Relaxed structures from a DFT study of GaMe3 adsorbed on Ir(111), with a quarter layer of O in fcc hollows (2×2)

They can include metastable forms and reference structures, such as a clean host or a free molecule. Learned potentials proposed many of the starting structures, and made any amorphous part.

A slab (C3GaH9Ir64O4), relaxed in r2SCAN+rVV10 with the first 32 atoms held:
81
Lattice="10.8437 0 0 -5.4218 9.3909 0 0 0 29" pbc="T T F"
Ir 0 1.565 5
Ir 2.711 1.565 5
Ir 5.422 1.565 5
Ir 8.133 1.565 5
Ir -1.355 3.913 5
Ir 1.355 3.913 5
Ir 4.066 3.913 5
Ir 6.777 3.913 5
Ir -2.711 6.261 5
Ir 0 6.261 5
Ir 2.711 6.261 5
Ir 5.422 6.261 5
Ir -4.066 8.608 5
Ir -1.355 8.608 5
Ir 1.355 8.608 5
Ir 4.066 8.608 5
Ir 1.355 0.783 7.213
Ir 4.066 0.783 7.213
Ir 6.777 0.783 7.213
Ir 9.488 0.783 7.213
Ir 0 3.13 7.213
Ir 2.711 3.13 7.213
Ir 5.422 3.13 7.213
Ir 8.133 3.13 7.213
Ir -1.355 5.478 7.213
Ir 1.355 5.478 7.213
Ir 4.066 5.478 7.213
Ir 6.777 5.478 7.213
Ir -2.711 7.826 7.213
Ir 0 7.826 7.213
Ir 2.711 7.826 7.213
Ir 5.422 7.826 7.213
Ir -1.352 2.345 9.383
Ir 4.072 2.345 9.384
Ir 6.782 2.34 9.401
Ir 1.36 2.353 9.416
Ir -2.701 4.69 9.381
Ir -0.001 4.697 9.378
Ir 2.717 4.697 9.374
Ir 5.42 4.69 9.386
Ir -4.063 7.042 9.382
Ir -1.341 7.038 9.413
Ir 4.059 7.038 9.414
Ir 1.357 7.056 9.4
Ir -5.418 9.385 9.38
Ir -2.707 9.385 9.386
Ir 0.012 9.385 9.397
Ir 2.704 9.383 9.401
Ir 0.047 1.568 11.63
Ir 2.663 1.571 11.634
Ir 5.473 1.606 11.628
Ir 8.08 1.604 11.625
Ir 1.356 3.833 11.613
Ir -1.346 3.911 11.561
Ir 4.059 3.913 11.557
Ir 6.778 3.853 11.632
Ir -2.663 6.283 11.633
Ir -0.055 6.285 11.604
Ir 2.765 6.286 11.605
Ir 5.374 6.285 11.638
Ir -1.366 8.543 11.631
Ir -4.067 8.597 11.561
Ir 4.078 8.55 11.627
Ir 1.359 8.603 11.671
O 4.07 0.779 12.853
O 9.482 0.782 12.858
O 1.353 5.505 12.941
O 6.778 5.475 12.853
C 1.347 8.626 13.773
H 1.337 7.598 14.138
H 0.459 9.15 14.128
H 2.243 9.135 14.13
Ga 1.342 3.898 14.212
H -1.141 4.401 14.313
H 3.82 4.401 14.349
H -0.823 2.73 14.817
H 3.501 2.721 14.818
C 3.148 3.749 14.917
C -0.473 3.761 14.9
H -0.524 4.071 15.946
H 3.187 4.037 15.97

A slab (C3GaH9Ir64O4), relaxed in r2SCAN+rVV10 with the first 32 atoms held:
81
Lattice="10.8437 0 0 -5.4218 9.3909 0 0 0 29" pbc="T T F"
Ir 0 1.565 5
Ir 2.711 1.565 5
Ir 5.422 1.565 5
Ir 8.133 1.565 5
Ir -1.355 3.913 5
Ir 1.355 3.913 5
Ir 4.066 3.913 5
Ir 6.777 3.913 5
Ir -2.711 6.261 5
Ir 0 6.261 5
Ir 2.711 6.261 5
Ir 5.422 6.261 5
Ir -4.066 8.608 5
Ir -1.355 8.608 5
Ir 1.355 8.608 5
Ir 4.066 8.608 5
Ir 1.355 0.783 7.213
Ir 4.066 0.783 7.213
Ir 6.777 0.783 7.213
Ir 9.488 0.783 7.213
Ir 0 3.13 7.213
Ir 2.711 3.13 7.213
Ir 5.422 3.13 7.213
Ir 8.133 3.13 7.213
Ir -1.355 5.478 7.213
Ir 1.355 5.478 7.213
Ir 4.066 5.478 7.213
Ir 6.777 5.478 7.213
Ir -2.711 7.826 7.213
Ir 0 7.826 7.213
Ir 2.711 7.826 7.213
Ir 5.422 7.826 7.213
Ir 5.425 -0.001 9.379
Ir 6.776 2.349 9.402
Ir -1.352 2.353 9.385
Ir 1.363 2.355 9.413
Ir 4.069 2.357 9.402
Ir -2.708 4.693 9.379
Ir 0.006 4.688 9.379
Ir 2.725 4.687 9.394
Ir 5.415 4.688 9.402
Ir -4.064 7.043 9.383
Ir -1.345 7.037 9.415
Ir 1.365 7.042 9.379
Ir 4.063 7.033 9.413
Ir -5.417 9.388 9.377
Ir -2.71 9.389 9.384
Ir 2.708 9.386 9.385
Ir 0.042 1.592 11.633
Ir 2.652 1.589 11.63
Ir 5.478 1.587 11.625
Ir 8.077 1.597 11.635
Ir 1.347 3.849 11.608
Ir -1.351 3.919 11.559
Ir 6.786 3.854 11.625
Ir -2.683 6.298 11.631
Ir -0.069 6.301 11.614
Ir 2.762 6.3 11.608
Ir 5.371 6.3 11.629
Ir -4.074 8.613 11.562
Ir -1.374 8.565 11.631
Ir 1.352 8.602 11.559
Ir 4.064 8.559 11.633
Ir 4.065 3.914 11.667
O 4.064 0.787 12.857
O 9.483 0.785 12.855
O 1.379 5.465 12.935
O 6.772 5.478 12.857
C 4.068 3.913 13.771
H 4.066 2.882 14.127
H 3.179 4.429 14.135
H 4.962 4.425 14.127
Ga -0.017 6.277 14.207
H -0.829 3.878 14.324
H 1.663 8.172 14.321
H -2.112 4.993 14.828
H 0.059 8.731 14.828
C -1.044 4.78 14.907
C 0.774 7.91 14.906
H -0.796 4.586 15.953
H 1.066 7.791 15.951

A slab (C3GaH9Ir64O4), relaxed in r2SCAN+rVV10 with the first 32 atoms held:
81
Lattice="10.8437 0 0 -5.4218 9.3909 0 0 0 29" pbc="T T F"
Ir 0 1.565 5
Ir 2.711 1.565 5
Ir 5.422 1.565 5
Ir 8.133 1.565 5
Ir -1.355 3.913 5
Ir 1.355 3.913 5
Ir 4.066 3.913 5
Ir 6.777 3.913 5
Ir -2.711 6.261 5
Ir 0 6.261 5
Ir 2.711 6.261 5
Ir 5.422 6.261 5
Ir -4.066 8.608 5
Ir -1.355 8.608 5
Ir 1.355 8.608 5
Ir 4.066 8.608 5
Ir 1.355 0.783 7.213
Ir 4.066 0.783 7.213
Ir 6.777 0.783 7.213
Ir 9.488 0.783 7.213
Ir 0 3.13 7.213
Ir 2.711 3.13 7.213
Ir 5.422 3.13 7.213
Ir 8.133 3.13 7.213
Ir -1.355 5.478 7.213
Ir 1.355 5.478 7.213
Ir 4.066 5.478 7.213
Ir 6.777 5.478 7.213
Ir -2.711 7.826 7.213
Ir 0 7.826 7.213
Ir 2.711 7.826 7.213
Ir 5.422 7.826 7.213
Ir 1.359 2.344 9.395
Ir 6.783 2.345 9.394
Ir -1.351 2.351 9.383
Ir 4.071 2.35 9.38
Ir -2.702 4.691 9.378
Ir 0.002 4.69 9.381
Ir 2.72 4.691 9.377
Ir 5.423 4.692 9.38
Ir -4.062 7.044 9.381
Ir -1.351 7.041 9.397
Ir 1.359 7.043 9.388
Ir 4.07 7.042 9.395
Ir -5.414 9.385 9.379
Ir -2.711 9.387 9.382
Ir 0.006 9.386 9.384
Ir 2.705 9.383 9.395
Ir 0.062 1.599 11.633
Ir 2.646 1.603 11.631
Ir 5.488 1.615 11.625
Ir 8.071 1.607 11.634
Ir 1.357 3.837 11.627
Ir -1.353 3.91 11.563
Ir 4.068 3.913 11.556
Ir 6.779 3.851 11.63
Ir -2.664 6.287 11.622
Ir -0.077 6.295 11.643
Ir 2.782 6.295 11.625
Ir 5.363 6.296 11.635
Ir -1.369 8.53 11.634
Ir 4.069 8.539 11.632
Ir -4.067 8.608 11.562
Ir 1.352 8.608 11.589
O 4.077 0.801 12.81
O 9.486 0.784 12.828
O 1.377 5.47 12.808
O 6.771 5.476 12.84
H 0.95 8.757 13.694
H -3.523 7.64 14.422
H -0.224 4.658 14.506
H -2.009 4.786 14.457
Ga -0.985 7.158 14.45
H 1.609 7.372 14.621
C 0.782 8.08 14.574
H -2.639 9.185 14.588
C -1.089 5.219 14.86
C -2.659 8.135 14.874
H 0.842 8.764 15.427
H -1.134 5.125 15.951
H -2.781 8.073 15.961

A slab (C3GaH9Ir64O4), relaxed in r2SCAN+rVV10 with the first 32 atoms held:
81
Lattice="10.8437 0 0 -5.4218 9.3909 0 0 0 29" pbc="T T F"
Ir 0 1.565 5
Ir 2.711 1.565 5
Ir 5.422 1.565 5
Ir 8.133 1.565 5
Ir -1.355 3.913 5
Ir 1.355 3.913 5
Ir 4.066 3.913 5
Ir 6.777 3.913 5
Ir -2.711 6.261 5
Ir 0 6.261 5
Ir 2.711 6.261 5
Ir 5.422 6.261 5
Ir -4.066 8.608 5
Ir -1.355 8.608 5
Ir 1.355 8.608 5
Ir 4.066 8.608 5
Ir 1.355 0.783 7.213
Ir 4.066 0.783 7.213
Ir 6.777 0.783 7.213
Ir 9.488 0.783 7.213
Ir 0 3.13 7.213
Ir 2.711 3.13 7.213
Ir 5.422 3.13 7.213
Ir 8.133 3.13 7.213
Ir -1.355 5.478 7.213
Ir 1.355 5.478 7.213
Ir 4.066 5.478 7.213
Ir 6.777 5.478 7.213
Ir -2.711 7.826 7.213
Ir 0 7.826 7.213
Ir 2.711 7.826 7.213
Ir 5.422 7.826 7.213
Ir 5.425 -0.001 9.379
Ir 6.776 2.349 9.402
Ir -1.352 2.353 9.385
Ir 1.363 2.355 9.413
Ir 4.069 2.357 9.402
Ir -2.708 4.693 9.379
Ir 0.006 4.688 9.379
Ir 2.725 4.687 9.394
Ir 5.415 4.688 9.402
Ir -4.064 7.043 9.383
Ir -1.345 7.037 9.415
Ir 1.365 7.041 9.379
Ir 4.063 7.033 9.413
Ir -5.417 9.388 9.377
Ir -2.71 9.389 9.384
Ir 2.708 9.386 9.385
Ir 0.042 1.592 11.633
Ir 2.652 1.59 11.63
Ir 5.478 1.587 11.625
Ir 8.077 1.597 11.635
Ir 1.347 3.849 11.608
Ir -1.351 3.919 11.559
Ir 6.786 3.853 11.625
Ir -2.683 6.298 11.631
Ir -0.069 6.3 11.614
Ir 2.762 6.3 11.608
Ir 5.371 6.3 11.629
Ir -4.074 8.613 11.562
Ir -1.374 8.565 11.631
Ir 1.352 8.602 11.559
Ir 4.064 8.559 11.633
Ir 4.065 3.914 11.667
O 4.064 0.787 12.857
O 9.483 0.786 12.855
O 1.379 5.464 12.935
O 6.772 5.478 12.857
C 4.067 3.913 13.771
H 4.083 2.882 14.128
H 3.169 4.414 14.134
H 4.952 4.441 14.128
Ga -0.02 6.266 14.209
H -0.823 3.864 14.32
H 1.651 8.169 14.328
H -2.109 4.974 14.83
H 0.043 8.721 14.831
C -1.04 4.763 14.906
C 0.761 7.904 14.911
H -0.79 4.567 15.951
H 1.052 7.786 15.957

A slab (C3GaH9Ir64O4), relaxed in r2SCAN+rVV10 with the first 32 atoms held:
81
Lattice="10.8437 0 0 -5.4218 9.3909 0 0 0 29" pbc="T T F"
Ir 0 1.565 5
Ir 2.711 1.565 5
Ir 5.422 1.565 5
Ir 8.133 1.565 5
Ir -1.355 3.913 5
Ir 1.355 3.913 5
Ir 4.066 3.913 5
Ir 6.777 3.913 5
Ir -2.711 6.261 5
Ir 0 6.261 5
Ir 2.711 6.261 5
Ir 5.422 6.261 5
Ir -4.066 8.608 5
Ir -1.355 8.608 5
Ir 1.355 8.608 5
Ir 4.066 8.608 5
Ir 1.355 0.783 7.213
Ir 4.066 0.783 7.213
Ir 6.777 0.783 7.213
Ir 9.488 0.783 7.213
Ir 0 3.13 7.213
Ir 2.711 3.13 7.213
Ir 5.422 3.13 7.213
Ir 8.133 3.13 7.213
Ir -1.355 5.478 7.213
Ir 1.355 5.478 7.213
Ir 4.066 5.478 7.213
Ir 6.777 5.478 7.213
Ir -2.711 7.826 7.213
Ir 0 7.826 7.213
Ir 2.711 7.826 7.213
Ir 5.422 7.826 7.213
Ir 1.357 2.35 9.399
Ir 6.785 2.328 9.384
Ir -1.353 2.358 9.402
Ir 4.075 2.353 9.385
Ir -2.697 4.69 9.427
Ir -0.013 4.687 9.405
Ir 2.72 4.692 9.383
Ir 5.438 4.695 9.397
Ir -4.052 7.032 9.408
Ir -1.357 7.032 9.431
Ir 1.357 7.042 9.383
Ir 4.052 7.049 9.386
Ir -5.415 9.389 9.377
Ir -2.709 9.385 9.383
Ir 0.009 9.388 9.377
Ir 2.717 9.39 9.386
Ir 0.064 1.584 11.614
Ir 2.666 1.594 11.634
Ir 5.466 1.581 11.633
Ir 8.076 1.59 11.625
Ir 1.372 3.862 11.623
Ir 4.091 3.925 11.565
Ir 6.768 3.881 11.581
Ir -2.69 6.301 11.625
Ir -0.014 6.295 11.619
Ir 2.748 6.294 11.631
Ir 5.39 6.278 11.572
Ir -4.067 8.595 11.557
Ir -1.331 8.583 11.608
Ir 1.364 8.612 11.567
Ir 4.069 8.55 11.628
Ir -1.356 3.905 11.682
O 9.496 0.786 12.843
O 4.06 0.792 12.873
O 1.366 5.469 12.871
Ga 6.248 5.159 13.671
O -2.942 6.218 13.732
C -1.214 3.809 13.781
H -0.454 3.086 14.075
H -3.624 8.161 14.117
H 8.667 3.495 14.189
H -0.956 4.798 14.154
C -2.907 7.412 14.499
H -1.906 7.847 14.462
H 4.787 4.098 15.434
C 5.594 4.828 15.472
H -3.168 7.165 15.532
H 5.216 5.757 15.9
H 6.405 4.446 16.092

A slab (C3GaH9Ir64O4), relaxed in r2SCAN+rVV10 with the first 32 atoms held:
81
Lattice="10.8437 0 0 -5.4218 9.3909 0 0 0 29" pbc="T T F"
Ir 0 1.565 5
Ir 2.711 1.565 5
Ir 5.422 1.565 5
Ir 8.133 1.565 5
Ir -1.355 3.913 5
Ir 1.355 3.913 5
Ir 4.066 3.913 5
Ir 6.777 3.913 5
Ir -2.711 6.261 5
Ir 0 6.261 5
Ir 2.711 6.261 5
Ir 5.422 6.261 5
Ir -4.066 8.608 5
Ir -1.355 8.608 5
Ir 1.355 8.608 5
Ir 4.066 8.608 5
Ir 1.355 0.783 7.213
Ir 4.066 0.783 7.213
Ir 6.777 0.783 7.213
Ir 9.488 0.783 7.213
Ir 0 3.13 7.213
Ir 2.711 3.13 7.213
Ir 5.422 3.13 7.213
Ir 8.133 3.13 7.213
Ir -1.355 5.478 7.213
Ir 1.355 5.478 7.213
Ir 4.066 5.478 7.213
Ir 6.777 5.478 7.213
Ir -2.711 7.826 7.213
Ir 0 7.826 7.213
Ir 2.711 7.826 7.213
Ir 5.422 7.826 7.213
Ir 1.359 2.345 9.395
Ir 4.071 2.35 9.381
Ir 6.782 2.345 9.395
Ir -1.351 2.351 9.385
Ir -2.703 4.691 9.38
Ir 0.001 4.691 9.384
Ir 2.719 4.691 9.378
Ir 5.422 4.691 9.381
Ir -4.062 7.044 9.383
Ir -1.352 7.041 9.396
Ir 1.36 7.044 9.383
Ir 4.07 7.042 9.395
Ir -5.412 9.385 9.381
Ir -2.71 9.387 9.384
Ir 0.008 9.386 9.38
Ir 2.71 9.386 9.385
Ir 0.061 1.6 11.633
Ir 2.645 1.605 11.632
Ir 5.484 1.603 11.629
Ir 8.068 1.602 11.636
Ir 1.357 3.841 11.629
Ir 6.776 3.841 11.629
Ir -1.354 3.911 11.567
Ir 4.068 3.912 11.557
Ir -2.65 6.296 11.631
Ir -0.065 6.298 11.635
Ir 2.775 6.296 11.629
Ir 5.355 6.298 11.632
Ir -1.355 8.538 11.632
Ir 4.067 8.538 11.633
Ir -4.066 8.608 11.566
Ir 1.358 8.608 11.567
O 4.065 0.796 12.82
O 9.487 0.783 12.827
O 1.366 5.472 12.82
O 6.766 5.472 12.821
H -2.235 4.604 14.395
H -0.444 4.6 14.404
H -3.893 7.476 14.398
H 1.216 7.491 14.389
H -2.998 9.029 14.405
H 0.31 9.036 14.401
Ga -1.337 7.035 14.541
C -1.341 5.071 14.814
C -3.04 8.017 14.814
C 0.361 8.024 14.811
H -1.348 4.88 15.893
H -3.204 8.106 15.894
H 0.531 8.116 15.89

A slab (C3GaH9Ir64O4), relaxed in r2SCAN+rVV10 with the first 32 atoms held:
81
Lattice="10.8437 0 0 -5.4218 9.3909 0 0 0 29" pbc="T T F"
Ir 0 1.565 5
Ir 2.711 1.565 5
Ir 5.422 1.565 5
Ir 8.133 1.565 5
Ir -1.355 3.913 5
Ir 1.355 3.913 5
Ir 4.066 3.913 5
Ir 6.777 3.913 5
Ir -2.711 6.261 5
Ir 0 6.261 5
Ir 2.711 6.261 5
Ir 5.422 6.261 5
Ir -4.066 8.608 5
Ir -1.355 8.608 5
Ir 1.355 8.608 5
Ir 4.066 8.608 5
Ir 1.355 0.783 7.213
Ir 4.066 0.783 7.213
Ir 6.777 0.783 7.213
Ir 9.488 0.783 7.213
Ir 0 3.13 7.213
Ir 2.711 3.13 7.213
Ir 5.422 3.13 7.213
Ir 8.133 3.13 7.213
Ir -1.355 5.478 7.213
Ir 1.355 5.478 7.213
Ir 4.066 5.478 7.213
Ir 6.777 5.478 7.213
Ir -2.711 7.826 7.213
Ir 0 7.826 7.213
Ir 2.711 7.826 7.213
Ir 5.422 7.826 7.213
Ir 1.359 2.345 9.395
Ir 4.071 2.35 9.381
Ir 6.782 2.345 9.395
Ir -1.351 2.351 9.385
Ir -2.703 4.691 9.38
Ir 0.001 4.691 9.383
Ir 2.719 4.691 9.378
Ir 5.422 4.691 9.381
Ir -4.062 7.044 9.383
Ir -1.352 7.041 9.396
Ir 1.36 7.045 9.383
Ir 4.07 7.042 9.395
Ir -5.412 9.385 9.381
Ir -2.71 9.387 9.384
Ir 0.008 9.386 9.38
Ir 2.71 9.386 9.385
Ir 0.061 1.6 11.633
Ir 2.646 1.604 11.632
Ir 5.484 1.603 11.629
Ir 8.069 1.603 11.636
Ir 1.357 3.84 11.629
Ir 6.776 3.841 11.629
Ir -1.354 3.911 11.567
Ir 4.068 3.912 11.557
Ir -2.649 6.295 11.631
Ir -0.065 6.299 11.635
Ir 2.774 6.295 11.629
Ir 5.354 6.298 11.632
Ir -1.356 8.538 11.632
Ir 4.066 8.538 11.633
Ir -4.066 8.608 11.566
Ir 1.357 8.608 11.567
O 4.067 0.795 12.821
O 9.487 0.783 12.827
O 1.365 5.471 12.82
O 6.766 5.473 12.821
H -2.295 4.626 14.445
H -0.506 4.587 14.358
H 1.22 7.434 14.436
H -3.885 7.533 14.356
H 0.349 8.998 14.37
H -2.959 9.065 14.44
Ga -1.342 7.037 14.555
C -1.371 5.072 14.818
C -3.033 8.042 14.814
C 0.37 8.002 14.82
H -1.319 4.874 15.895
H -3.229 8.098 15.891
H 0.521 8.135 15.897

A slab (C3GaH9Ir64O4), relaxed in r2SCAN+rVV10 with the first 32 atoms held:
81
Lattice="10.8437 0 0 -5.4218 9.3909 0 0 0 29" pbc="T T F"
Ir 0 1.565 5
Ir 2.711 1.565 5
Ir 5.422 1.565 5
Ir 8.133 1.565 5
Ir -1.355 3.913 5
Ir 1.355 3.913 5
Ir 4.066 3.913 5
Ir 6.777 3.913 5
Ir -2.711 6.261 5
Ir 0 6.261 5
Ir 2.711 6.261 5
Ir 5.422 6.261 5
Ir -4.066 8.608 5
Ir -1.355 8.608 5
Ir 1.355 8.608 5
Ir 4.066 8.608 5
Ir 1.355 0.783 7.213
Ir 4.066 0.783 7.213
Ir 6.777 0.783 7.213
Ir 9.488 0.783 7.213
Ir 0 3.13 7.213
Ir 2.711 3.13 7.213
Ir 5.422 3.13 7.213
Ir 8.133 3.13 7.213
Ir -1.355 5.478 7.213
Ir 1.355 5.478 7.213
Ir 4.066 5.478 7.213
Ir 6.777 5.478 7.213
Ir -2.711 7.826 7.213
Ir 0 7.826 7.213
Ir 2.711 7.826 7.213
Ir 5.422 7.826 7.213
Ir 1.362 2.341 9.399
Ir 4.07 2.345 9.379
Ir 6.78 2.341 9.398
Ir -1.35 2.351 9.386
Ir -2.702 4.697 9.379
Ir -0.002 4.696 9.381
Ir 2.718 4.695 9.373
Ir 5.421 4.695 9.377
Ir -1.354 7.046 9.44
Ir 4.068 7.046 9.397
Ir -4.062 7.056 9.403
Ir 1.354 7.057 9.402
Ir -5.411 9.383 9.398
Ir -2.714 9.379 9.405
Ir 0.007 9.38 9.4
Ir 2.706 9.382 9.403
Ir 0.064 1.617 11.62
Ir 2.665 1.606 11.622
Ir 5.468 1.606 11.624
Ir 8.069 1.615 11.615
Ir -1.355 3.897 11.564
Ir 1.361 3.859 11.627
Ir 4.068 3.912 11.551
Ir 6.773 3.859 11.626
Ir -2.706 6.253 11.645
Ir -0.003 6.253 11.649
Ir 2.763 6.278 11.618
Ir 5.365 6.278 11.62
Ir 4.065 8.536 11.608
Ir -1.355 8.59 11.648
Ir -4.084 8.619 11.679
Ir 1.375 8.62 11.679
O 9.486 0.795 12.818
O 4.067 0.858 12.881
O 1.427 5.44 12.889
O 6.704 5.44 12.887
Ga -1.359 7.007 13.604
C -4.163 8.665 13.784
C 1.438 8.669 13.785
H -5.061 9.189 14.111
H 2.334 9.198 14.112
H -4.192 7.643 14.17
H 1.47 7.648 14.172
H -3.288 9.195 14.17
H 0.561 9.195 14.169
C -1.361 6.959 15.533
H -2.251 6.432 15.875
H -0.468 6.44 15.879
H -1.366 7.978 15.92

A slab (C3GaH9Ir64O4), relaxed in r2SCAN+rVV10 with the first 32 atoms held:
81
Lattice="10.8437 0 0 -5.4218 9.3909 0 0 0 29" pbc="T T F"
Ir 0 1.565 5
Ir 2.711 1.565 5
Ir 5.422 1.565 5
Ir 8.133 1.565 5
Ir -1.355 3.913 5
Ir 1.355 3.913 5
Ir 4.066 3.913 5
Ir 6.777 3.913 5
Ir -2.711 6.261 5
Ir 0 6.261 5
Ir 2.711 6.261 5
Ir 5.422 6.261 5
Ir -4.066 8.608 5
Ir -1.355 8.608 5
Ir 1.355 8.608 5
Ir 4.066 8.608 5
Ir 1.355 0.783 7.213
Ir 4.066 0.783 7.213
Ir 6.777 0.783 7.213
Ir 9.488 0.783 7.213
Ir 0 3.13 7.213
Ir 2.711 3.13 7.213
Ir 5.422 3.13 7.213
Ir 8.133 3.13 7.213
Ir -1.355 5.478 7.213
Ir 1.355 5.478 7.213
Ir 4.066 5.478 7.213
Ir 6.777 5.478 7.213
Ir -2.711 7.826 7.213
Ir 0 7.826 7.213
Ir 2.711 7.826 7.213
Ir 5.422 7.826 7.213
Ir 0.002 0.009 9.403
Ir 8.145 0.007 9.397
Ir 1.345 2.347 9.432
Ir 4.07 2.348 9.379
Ir -1.348 2.355 9.431
Ir 6.768 2.356 9.387
Ir -2.696 4.685 9.399
Ir -0.009 4.684 9.403
Ir 2.715 4.69 9.38
Ir 5.43 4.693 9.388
Ir -4.058 7.041 9.379
Ir -1.348 7.038 9.398
Ir 1.363 7.045 9.384
Ir 4.069 7.02 9.382
Ir -2.714 9.389 9.384
Ir 0.014 9.388 9.383
Ir 0.042 1.566 11.626
Ir 2.696 1.597 11.618
Ir 5.462 1.593 11.63
Ir 8.104 1.575 11.578
Ir 1.381 3.889 11.613
Ir 4.074 3.915 11.564
Ir 6.771 3.853 11.623
Ir -2.659 6.311 11.616
Ir -0.04 6.303 11.622
Ir 2.756 6.271 11.635
Ir 5.367 6.292 11.634
Ir -4.085 8.613 11.555
Ir -1.353 8.559 11.63
Ir 1.381 8.621 11.568
Ir 4.063 8.57 11.572
Ir -1.358 3.916 11.685
O 6.783 5.489 12.84
O 4.074 0.773 12.87
O 1.349 5.495 12.875
Ga 8.947 0.477 13.67
O -0.158 1.387 13.734
C -1.379 4.101 13.781
H -1.614 5.124 14.073
H -4.225 9.228 14.121
H 8.705 3.433 14.189
H -0.395 3.823 14.157
C 0.897 0.83 14.502
H 1.768 1.488 14.467
H 1.842 9.208 15.431
C 8.316 0.097 15.47
H 0.552 0.725 15.536
H 3.468 8.665 15.898
H 8.436 0.985 16.092

The free adsorbate (C3GaH9), relaxed in r2SCAN+rVV10:
13
C3GaH9
Ga 0 0.001 -0.004
C -1.659 1.043 0.073
H -2.151 0.884 1.036
H -2.36 0.702 -0.693
H -1.498 2.113 -0.054
C 1.725 0.914 -0.182
H 1.812 1.327 -1.192
H 2.576 0.254 -0.016
H 1.795 1.759 0.506
C -0.066 -1.955 0.105
H 0.335 -2.278 1.07
H -1.075 -2.355 0.011
H 0.565 -2.41 -0.661

A slab (C3GaH9Ir64O4), relaxed in rev-vdW-DF2 with the first 32 atoms held:
81
Lattice="10.9141 0 0 -5.4571 9.4519 0 0 0 29.1885" pbc="T T F"
Ir 0 1.575 5.033
Ir 2.729 1.575 5.033
Ir 5.457 1.575 5.033
Ir 8.186 1.575 5.033
Ir -1.364 3.938 5.033
Ir 1.364 3.938 5.033
Ir 4.092 3.938 5.033
Ir 6.821 3.938 5.033
Ir -2.729 6.302 5.033
Ir 0 6.302 5.033
Ir 2.729 6.302 5.033
Ir 5.457 6.302 5.033
Ir -4.092 8.664 5.033
Ir -1.364 8.664 5.033
Ir 1.364 8.664 5.033
Ir 4.092 8.664 5.033
Ir 1.364 0.788 7.26
Ir 4.092 0.788 7.26
Ir 6.821 0.788 7.26
Ir 9.55 0.788 7.26
Ir 0 3.15 7.26
Ir 2.729 3.15 7.26
Ir 5.457 3.15 7.26
Ir 8.186 3.15 7.26
Ir -1.364 5.514 7.26
Ir 1.364 5.514 7.26
Ir 4.092 5.514 7.26
Ir 6.821 5.514 7.26
Ir -2.729 7.877 7.26
Ir 0 7.877 7.26
Ir 2.729 7.877 7.26
Ir 5.457 7.877 7.26
Ir -1.361 2.365 9.445
Ir 4.097 2.365 9.443
Ir -2.722 4.722 9.44
Ir 0.002 4.722 9.444
Ir 2.736 4.723 9.439
Ir 5.458 4.723 9.443
Ir -4.09 7.09 9.444
Ir 1.367 7.089 9.448
Ir -5.451 9.447 9.441
Ir -2.728 9.449 9.444
Ir 0.005 9.448 9.444
Ir 1.367 2.361 9.462
Ir 6.826 2.361 9.462
Ir -1.36 7.087 9.464
Ir 4.096 7.088 9.463
Ir 2.725 9.446 9.453
Ir -1.362 3.936 11.637
Ir 4.094 3.938 11.631
Ir -4.094 8.664 11.636
Ir 0.056 1.607 11.706
Ir 2.669 1.611 11.705
Ir 5.516 1.619 11.7
Ir 8.128 1.613 11.709
Ir 1.365 3.871 11.702
Ir 6.822 3.88 11.704
Ir -2.682 6.328 11.699
Ir -0.068 6.334 11.715
Ir 2.791 6.333 11.7
Ir 5.401 6.334 11.708
Ir -1.375 8.594 11.708
Ir 4.095 8.601 11.705
Ir 1.362 8.665 11.656
O 4.101 0.804 12.91
O 9.548 0.788 12.923
O 1.382 5.507 12.91
O 6.816 5.512 12.93
H 0.93 8.708 13.834
H -3.574 7.768 14.533
H -2.057 4.799 14.594
H -0.257 4.69 14.655
Ga -1.034 7.193 14.664
C 0.75 8.11 14.769
H -2.623 9.278 14.781
H 1.572 7.39 14.876
C -1.139 5.231 15.021
C -2.707 8.216 15.042
H 0.788 8.846 15.588
H -1.19 5.111 16.117
H -2.879 8.131 16.129

A slab (C3GaH9Ir64O4), relaxed in vdW-DF2 with the first 32 atoms held:
81
Lattice="11.2731 0 0 -5.6365 9.7628 0 0 0 30.1484" pbc="T T F"
Ir 0 1.627 5.198
Ir 2.818 1.627 5.198
Ir 5.637 1.627 5.198
Ir 8.455 1.627 5.198
Ir -1.409 4.068 5.198
Ir 1.409 4.068 5.198
Ir 4.227 4.068 5.198
Ir 7.045 4.068 5.198
Ir -2.818 6.509 5.198
Ir 0 6.509 5.198
Ir 2.818 6.509 5.198
Ir 5.637 6.509 5.198
Ir -4.227 8.949 5.198
Ir -1.409 8.949 5.198
Ir 1.409 8.949 5.198
Ir 4.227 8.949 5.198
Ir 1.409 0.814 7.499
Ir 4.227 0.814 7.499
Ir 7.045 0.814 7.499
Ir 9.864 0.814 7.499
Ir 0 3.254 7.499
Ir 2.818 3.254 7.499
Ir 5.637 3.254 7.499
Ir 8.455 3.254 7.499
Ir -1.409 5.695 7.499
Ir 1.409 5.695 7.499
Ir 4.227 5.695 7.499
Ir 7.045 5.695 7.499
Ir -2.818 8.136 7.499
Ir 0 8.136 7.499
Ir 2.818 8.136 7.499
Ir 5.637 8.136 7.499
Ir -1.407 2.442 9.747
Ir 4.229 2.442 9.746
Ir -2.811 4.877 9.74
Ir 0.001 4.879 9.746
Ir 2.826 4.877 9.741
Ir 5.637 4.879 9.746
Ir -4.226 7.323 9.746
Ir 1.412 7.323 9.745
Ir -5.629 9.758 9.742
Ir -2.818 9.761 9.746
Ir 0.008 9.759 9.74
Ir 2.819 9.761 9.747
Ir 1.409 2.44 9.77
Ir 7.046 2.441 9.77
Ir -1.409 7.322 9.766
Ir 4.227 7.322 9.77
Ir -1.407 4.066 12.007
Ir 4.229 4.066 12.005
Ir -4.226 8.948 12.006
Ir 1.411 8.949 12.007
Ir 0.096 1.683 12.113
Ir 2.717 1.686 12.114
Ir 5.728 1.682 12.112
Ir 8.35 1.688 12.115
Ir 1.409 3.96 12.112
Ir 7.044 3.96 12.111
Ir -2.724 6.563 12.104
Ir -0.101 6.568 12.106
Ir 2.91 6.562 12.112
Ir 5.533 6.566 12.113
Ir -1.41 8.842 12.103
Ir 4.226 8.838 12.113
O 4.225 0.813 13.245
O 9.861 0.815 13.238
O 1.405 5.696 13.245
O 7.043 5.697 13.242
H -0.753 4.782 15.153
H -3.971 7.859 15.2
H 0.326 9.125 15.216
H -2.53 4.883 15.327
H 1.131 7.533 15.346
H -2.99 9.354 15.28
Ga -1.46 7.256 15.641
C -1.574 5.236 15.715
C 0.342 8.171 15.749
C -3.152 8.366 15.715
H -1.484 4.912 16.757
H 0.569 8.376 16.8
H -3.442 8.497 16.762
